Relaxed surfaces of Zr2TiN (P63/mmc)

Miller indices refer to the conventional cell with roughly a = 3.2 Å, c = 15.0 Å. A slab's termination, or an adsorbate's site, needn't be the most stable one. Unless it was free, the lattice is the bulk crystal's, which may come from another functional.

A (10-12) slab (8 N, 8 Ti and 16 Zr atoms), relaxed in r2SCAN:
32
Lattice="3.2029 0 0 0 16.1367 0 0 0 25.4612" pbc="T T F"
Zr 0 12.019 7.593
Zr 1.601 6.616 8.382
N 1.601 13.059 8.646
N 0 5.16 8.707
Ti 0 9.162 8.903
Zr 1.601 3.705 9.288
Ti 0 0.936 9.617
Zr 0 14.036 9.913
Zr 1.601 11.309 10.161
Zr 0 5.832 10.981
Ti 1.601 8.378 11.073
N 1.601 4.243 11.38
N 0 12.315 11.403
Ti 1.601 0.027 11.841
Zr 0 2.671 11.88
Zr 1.601 13.247 12.689
Zr 0 10.445 12.77
Zr 1.601 4.885 13.578
Ti 0 7.528 13.618
N 0 3.313 14.078
N 1.601 11.377 14.057
Ti 0 15.314 14.387
Zr 1.601 1.724 14.477
Zr 0 12.383 15.298
Zr 1.601 9.656 15.546
Ti 1.601 6.62 15.842
Zr 0 3.851 16.169
Ti 1.601 14.53 16.556
N 1.601 2.396 16.752
N 0 10.634 16.814
Zr 0 0.94 17.077
Zr 1.601 11.673 17.866

A (10-13) slab (10 N, 10 Ti and 20 Zr atoms, net moment 0.9 μB), relaxed in r2SCAN with the first 16 atoms held:
40
Lattice="3.2029 0 0 1.6015 17.2876 0 0 0 26.1731" pbc="T T F"
Ti 3.203 2.43 10.944
Zr 3.203 13.902 10.915
Zr 1.601 8.247 10.974
N 3.203 6.641 11.147
Zr 1.601 5.035 11.32
Ti 3.203 10.852 11.35
Zr 1.601 16.668 11.379
N 1.601 14.617 12.363
Zr 1.601 12.566 13.346
Ti 1.601 1.095 13.376
Zr 3.203 6.912 13.405
N 1.601 5.306 13.578
Zr 3.203 3.7 13.751
Ti 1.601 9.517 13.781
Zr 3.203 15.333 13.81
N 3.203 13.282 14.794
N 1.601 17.032 7.653
Zr 3.203 9.459 8.518
Zr 1.601 15.213 8.508
N 1.601 7.976 8.618
Zr 1.601 0.596 8.653
Ti 1.601 3.664 8.839
Zr 3.203 6.447 8.954
Ti 1.601 11.968 9.317
N 3.203 15.944 9.85
Zr 1.601 5.57 15.836
Zr 3.203 11.234 15.814
Ti 1.601 17.022 15.85
N 3.203 3.933 16.044
Zr 1.601 2.29 16.167
Ti 3.203 8.224 16.217
Zr 1.601 13.97 16.214
N 1.601 11.948 17.244
Ti 3.203 15.818 17.904
Zr 3.203 4.127 18.201
Zr 1.601 9.906 18.198
Ti 1.601 6.931 18.345
N 1.601 2.588 18.512
Zr 3.203 1.094 18.624
Zr 3.203 12.668 18.588

A (10-10) slab (8 N, 8 Ti and 16 Zr atoms, net moment 5.9 μB), relaxed in r2SCAN:
32
Lattice="3.2029 0 0 0 15.1531 0 0 0 27.0198" pbc="T T F"
Zr 0 8.721 8.433
Ti 1.601 11.365 8.445
Zr 0 14.009 8.433
N 1.601 0.146 9.222
N 1.601 7.431 9.222
Zr 0 1.304 10.25
Zr 0 6.272 10.25
Ti 0 11.365 10.557
Zr 1.601 8.845 11.114
Zr 1.601 13.885 11.114
Ti 1.601 3.788 11.562
N 0 0.062 12.06
N 0 7.515 12.06
Ti 1.601 11.365 12.951
Zr 1.601 1.347 13.06
Zr 1.601 6.229 13.06
Zr 0 8.887 13.891
Zr 0 13.842 13.891
Ti 0 3.788 14.119
N 1.601 7.592 14.912
N 1.601 15.138 14.912
Ti 0 11.365 15.446
Zr 0 1.336 15.841
Zr 0 6.24 15.841
Zr 1.601 8.831 16.702
Zr 1.601 13.899 16.702
Ti 1.601 3.788 16.755
N 0 7.649 17.711
N 0 15.08 17.711
Zr 1.601 1.207 18.562
Zr 1.601 6.37 18.562
Ti 0 3.788 18.947

A (20-23) slab (16 N, 16 Ti and 32 Zr atoms, net moment 0.1 μB), relaxed in r2SCAN with the first 31 atoms held:
64
Lattice="3.2029 0 0 1.6015 31.4279 0 0 0 27.0529" pbc="T T F"
Zr 1.601 4.316 11.496
Zr 3.203 14.91 11.528
Ti 1.601 25.327 11.512
N 3.203 29.225 11.624
Ti 3.203 1.695 11.735
Zr 1.601 12.111 11.719
Zr 3.203 22.706 11.751
N 1.601 21.184 12.292
Ti 1.601 9.246 12.85
Zr 3.203 19.662 12.833
Zr 1.601 30.257 12.866
N 3.203 13.143 12.961
Zr 3.203 6.625 13.089
Ti 1.601 17.041 13.073
Zr 3.203 27.458 13.056
N 1.601 5.103 13.63
Zr 3.203 3.581 14.171
Zr 1.601 14.175 14.203
Ti 3.203 24.592 14.187
N 1.601 28.49 14.298
Ti 1.601 0.96 14.41
Zr 3.203 11.377 14.394
Zr 1.601 21.971 14.426
N 3.203 20.45 14.967
Ti 3.203 8.511 15.524
Zr 1.601 18.928 15.508
Zr 3.203 29.522 15.541
N 1.601 12.409 15.636
Ti 3.203 16.307 15.747
Zr 1.601 26.724 15.731
Zr 1.601 5.89 15.764
Zr 3.203 7.998 7.755
Zr 3.203 28.723 7.822
N 1.601 6.566 8.198
Ti 1.601 10.528 8.171
N 1.601 29.82 8.807
Zr 3.203 5.165 8.866
Zr 3.203 12.922 9.141
Zr 1.601 23.316 9.082
Ti 3.203 25.936 9.295
Ti 1.601 2.418 9.419
N 3.203 21.897 9.52
Zr 3.203 30.861 10.023
Zr 1.601 20.494 10.21
Ti 3.203 9.992 10.287
N 1.601 13.867 10.258
Zr 1.601 7.422 10.411
Zr 1.601 28.166 10.425
Ti 3.203 17.782 10.733
N 3.203 5.862 10.926
N 3.203 4.417 16.384
Ti 1.602 23.854 16.52
Ti 3.203 0.324 16.667
Zr 1.601 2.989 16.816
Zr 3.203 13.454 16.849
N 3.203 27.787 17.032
Zr 3.203 21.14 17.05
Zr 1.601 10.766 17.17
N 1.601 19.737 17.739
Ti 1.601 15.694 17.974
Zr 1.601 28.811 18.071
Zr 3.203 18.316 18.175
N 3.203 11.699 18.435
Zr 1.601 12.815 19.423

A (10-11) slab (8 N, 8 Ti and 16 Zr atoms, net moment 3.8 μB), relaxed in r2SCAN with the first 13 atoms held:
32
Lattice="3.2029 0 0 1.6015 15.4049 0 0 0 26.8344" pbc="T T F"
N 3.203 13.907 11.376
Ti 1.601 10.014 11.604
Zr 3.203 7.423 12.07
Zr 1.601 15.043 12.524
N 1.601 5.954 12.741
Zr 3.203 12.271 12.957
Zr 3.203 4.485 13.412
Ti 1.601 1.895 13.877
N 1.601 13.407 14.105
Ti 3.203 9.514 14.332
Zr 1.601 6.924 14.798
Zr 3.203 14.543 15.253
N 3.203 5.455 15.469
Zr 3.203 13.182 7.639
N 1.601 14.38 8.527
Ti 3.203 10.416 9.332
Zr 1.601 7.785 9.363
Zr 3.203 15.401 9.719
N 3.203 6.404 9.925
Zr 1.601 12.757 10.255
Zr 1.601 5.052 10.716
Ti 3.203 2.327 11.397
Zr 1.601 11.848 15.766
Zr 1.601 3.938 16.132
Ti 3.203 1.393 16.532
Ti 1.601 8.986 16.713
N 3.203 12.957 16.894
Zr 3.203 6.303 17.477
Zr 1.601 14.034 17.937
N 1.601 4.975 18.255
Ti 1.601 1.048 18.739
Zr 3.203 3.567 18.835

A (20-21) slab (16 N, 16 Ti and 32 Zr atoms, net moment 2.3 μB), relaxed in r2SCAN with the first 28 atoms held:
64
Lattice="3.2029 0 0 1.6015 30.4328 0 0 0 27.8961" pbc="T T F"
Zr 1.601 28.44 11.643
Ti 1.601 10.728 11.879
N 3.203 22.129 11.994
Ti 3.203 3.098 12.109
Zr 1.601 15.819 12.345
Zr 3.203 8.19 12.575
N 3.203 29.674 12.685
Zr 1.601 20.726 12.794
Zr 3.203 13.097 13.025
Ti 1.601 25.818 13.26
N 1.601 6.787 13.375
Ti 3.203 18.188 13.49
Zr 3.203 0.476 13.726
Zr 3.203 23.28 13.956
N 1.601 14.332 14.066
Zr 3.203 5.384 14.175
Zr 3.203 28.187 14.406
Ti 3.203 10.475 14.641
N 1.601 21.877 14.757
Ti 1.601 2.846 14.872
Zr 3.203 15.566 15.107
Zr 1.601 7.937 15.338
N 1.601 29.422 15.447
Zr 3.203 20.474 15.557
Zr 1.601 12.844 15.787
Ti 3.203 25.565 16.023
N 3.203 6.534 16.138
Ti 1.601 17.936 16.253
Zr 3.203 13.545 7.645
N 1.601 14.819 8.422
Zr 3.203 23.604 8.461
Ti 1.601 26.182 8.75
Zr 3.203 28.765 8.958
N 1.601 22.256 9.124
Zr 3.203 15.95 9.512
Ti 3.203 10.954 9.581
Zr 1.601 8.341 9.844
N 1.601 29.978 9.841
Zr 3.203 21.018 10.049
Zr 1.601 13.361 10.289
N 3.203 7.018 10.526
Zr 1.601 0.637 10.933
Ti 3.203 26.024 10.877
Ti 1.602 18.39 10.997
Zr 1.601 23.496 11.152
N 3.203 14.617 11.289
Zr 1.601 5.726 11.409
Zr 1.601 0.19 16.517
Zr 1.601 22.933 16.728
N 3.203 14.092 16.855
Zr 1.601 5.143 16.968
Ti 1.601 10.163 17.071
Ti 3.203 2.621 17.244
Zr 1.601 28.006 17.199
N 3.203 21.645 17.591
Zr 1.601 15.218 17.79
Zr 3.203 7.588 18.076
Zr 1.601 20.294 18.282
N 3.203 29.078 18.309
Ti 3.203 17.704 18.433
N 1.601 6.361 19.01
Zr 1.601 30.287 19.194
Ti 1.601 2.437 19.372
Zr 3.203 5.014 19.663

A (10-11) slab (16 N, 16 Ti and 32 Zr atoms, net moment 1.3 μB), relaxed in r2SCAN with the first 22 atoms held:
64
Lattice="6.4058 0 0 1.6015 15.4049 0 0 0 25.9139" pbc="T T F"
Zr 3.203 0.637 11.376
Zr 6.406 0.637 11.376
N 1.601 6.953 11.593
N 4.804 6.953 11.593
Zr 3.203 13.27 11.809
Zr 6.406 13.27 11.809
Zr 3.203 5.484 12.264
Zr 6.406 5.484 12.264
Ti 1.601 2.894 12.73
Ti 4.804 2.894 12.73
N 1.601 14.406 12.957
N 4.804 14.406 12.957
Ti 3.203 10.513 13.184
Ti 6.406 10.513 13.184
Zr 1.601 7.923 13.65
Zr 4.804 7.923 13.65
Zr 1.601 0.137 14.105
Zr 4.804 0.137 14.105
N 3.203 6.454 14.321
N 6.406 6.454 14.321
Zr 1.601 12.77 14.537
Zr 4.804 12.77 14.537
N 6.399 0.355 7.779
Zr 1.607 8.778 8.237
Zr 4.803 8.782 8.242
Ti 3.2 11.361 8.534
Ti 6.422 11.314 8.599
Zr 1.576 1.28 8.665
Zr 4.828 1.286 8.672
N 3.204 7.377 8.795
N 6.406 7.369 8.775
Zr 1.603 14.013 8.972
Zr 4.802 13.877 9.119
Zr 1.604 6.002 9.554
Zr 4.802 6.005 9.557
Ti 3.197 3.397 10.243
N 3.181 14.98 10.176
N 6.427 14.976 10.175
Ti 6.408 3.325 10.258
Ti 4.765 10.96 10.648
Ti 1.639 10.935 10.681
Zr 3.205 8.404 10.912
Zr 6.404 8.412 10.902
Zr 1.599 5.001 15.015
Zr 4.807 5.008 15.013
Ti 3.215 2.478 15.142
Ti 6.392 2.453 15.215
Ti 1.595 10.019 15.684
Ti 4.81 10.078 15.651
N 3.223 13.845 15.727
N 6.384 13.844 15.727
Zr 3.201 7.364 16.37
Zr 6.408 7.359 16.368
Zr 1.6 14.935 16.804
Zr 4.804 14.822 16.933
N 4.805 6.021 17.141
N 1.603 6.022 17.15
Zr 3.227 12.165 17.247
Ti 1.619 2.096 17.266
Ti 4.799 2.069 17.291
Zr 6.378 12.171 17.252
Zr 3.21 4.615 17.695
Zr 6.403 4.605 17.688
N 4.798 13.086 18.14

A (10-12) slab (8 N, 8 Ti and 16 Zr atoms, net moment 1 μB), relaxed in r2SCAN with the first 12 atoms held:
32
Lattice="3.2029 0 0 0 16.1367 0 0 0 24.5718" pbc="T T F"
Zr 0 5.815 11.015
Ti 1.601 8.447 10.994
N 1.601 4.254 11.428
N 0 12.322 11.428
Zr 0 2.693 11.841
Ti 1.601 0.061 11.862
Zr 0 10.443 12.709
Zr 1.601 13.248 12.752
Zr 1.601 4.862 13.62
Ti 0 7.493 13.599
N 0 3.3 14.033
N 1.601 11.369 14.033
Zr 0 12.422 7.598
Zr 1.601 15.162 7.609
Zr 1.601 6.671 8.424
N 0 5.208 8.734
Ti 0 9.314 8.79
N 1.601 13.306 8.824
Zr 1.601 3.721 9.265
Ti 0 0.938 9.448
Zr 1.601 11.437 10.121
Zr 0 14.207 10.144
Ti 0 15.393 14.131
Zr 1.601 1.763 14.498
Zr 0 12.241 15.345
Zr 1.601 9.578 15.548
Ti 1.601 6.584 15.857
Zr 0 3.866 16.178
Ti 1.601 14.779 16.154
N 0 10.524 16.412
N 1.601 2.453 16.785
Zr 0 0.998 17.097

A (11-22) slab (14 N, 14 Ti and 28 Zr atoms), relaxed in r2SCAN with the first 20 atoms held:
56
Lattice="5.5476 0 0 0 15.4879 0 0 0 25.4583" pbc="T T F"
N 0 6.088 10.908
N 2.774 13.832 10.908
Zr 3.698 7.384 11.181
Zr 4.623 15.128 11.181
Ti 0.925 2.05 11.691
Ti 1.849 9.794 11.691
Zr 4.623 4.461 12.201
Zr 3.698 12.205 12.201
N 2.774 5.757 12.474
N 0 13.501 12.474
Zr 0.925 7.052 12.748
Zr 1.849 14.796 12.748
Ti 3.698 1.719 13.258
Ti 4.623 9.463 13.258
Zr 1.849 4.13 13.767
Zr 0.925 11.874 13.767
N 0 5.426 14.041
N 2.774 13.17 14.041
Zr 3.698 6.721 14.315
Zr 4.623 14.465 14.315
Zr 1.685 5.583 7.545
Zr 1.089 13.327 7.545
N 5.536 6.664 7.884
N 2.785 14.407 7.884
Zr 4.467 0.201 8.042
Zr 3.855 7.945 8.042
Ti 0.968 2.762 8.895
Ti 1.806 10.506 8.895
Zr 4.595 5.083 9.104
Zr 3.726 12.827 9.104
N 2.793 6.453 9.25
N 5.528 14.197 9.25
Zr 0.942 7.701 9.621
Zr 1.832 15.445 9.621
Ti 3.609 2.321 10.24
Ti 4.713 10.065 10.24
Zr 1.862 4.859 10.647
Zr 0.912 12.603 10.647
Ti 0.747 1.467 14.677
Ti 2.026 9.211 14.678
Zr 4.618 3.828 15.385
Zr 3.704 11.572 15.385
N 2.795 5.086 15.698
N 5.526 12.83 15.698
Zr 0.984 6.388 15.848
Zr 1.789 14.132 15.848
Ti 3.336 1.149 15.918
Ti 4.985 8.893 15.919
Zr 1.726 3.639 16.996
Zr 1.048 11.383 16.996
Ti 0.201 0.937 17.148
N 0.052 4.87 17.101
Ti 2.573 8.681 17.148
N 2.722 12.615 17.101
Zr 3.876 5.964 17.426
Zr 4.445 13.708 17.426

A (11-20) slab (14 N, 14 Ti and 28 Zr atoms, net moment 1.7 μB), relaxed in r2SCAN:
56
Lattice="5.5476 0 0 0 15.1531 0 0 0 24.6087" pbc="T T F"
Zr 4.433 1.258 7.491
Zr 4.433 6.319 7.491
Zr 1.104 8.827 7.487
Zr 1.104 13.902 7.487
N 2.78 7.587 7.587
N 2.78 15.142 7.587
Ti 0.724 3.788 8.061
Ti 4.859 11.365 8.067
N 5.541 0.001 8.947
N 5.541 7.576 8.947
Zr 1.826 1.284 9.105
Zr 1.826 6.292 9.105
Zr 3.715 8.864 9.111
Zr 3.715 13.866 9.111
Ti 3.556 3.788 9.303
Ti 1.99 11.365 9.293
N 2.771 0 10.711
Zr 4.637 1.296 10.683
Ti 0.895 3.788 10.717
Zr 4.637 6.281 10.683
N 2.771 7.576 10.711
Zr 0.907 8.874 10.686
Ti 4.669 11.365 10.735
Zr 0.907 13.856 10.686
N 5.546 0.001 12.304
Zr 1.873 1.34 12.304
Ti 3.812 3.788 12.304
Zr 1.873 6.237 12.304
N 5.546 7.575 12.304
Zr 3.67 8.911 12.304
Ti 1.769 11.365 12.304
Zr 3.67 13.819 12.304
N 2.771 0 13.898
Zr 4.637 1.296 13.925
Ti 0.895 3.788 13.892
Zr 4.637 6.281 13.925
N 2.771 7.576 13.898
Zr 0.907 8.874 13.922
Ti 4.669 11.365 13.874
Zr 0.907 13.856 13.922
Ti 3.556 3.788 15.306
Ti 1.99 11.365 15.315
Zr 1.826 1.284 15.503
Zr 1.826 6.292 15.503
Zr 3.715 8.864 15.498
Zr 3.715 13.866 15.498
N 5.541 0.001 15.662
N 5.541 7.576 15.662
Ti 0.724 3.788 16.548
Ti 4.859 11.365 16.542
N 2.78 7.587 17.021
N 2.78 15.142 17.021
Zr 4.433 1.258 17.118
Zr 4.433 6.319 17.118
Zr 1.104 8.827 17.122
Zr 1.104 13.902 17.122
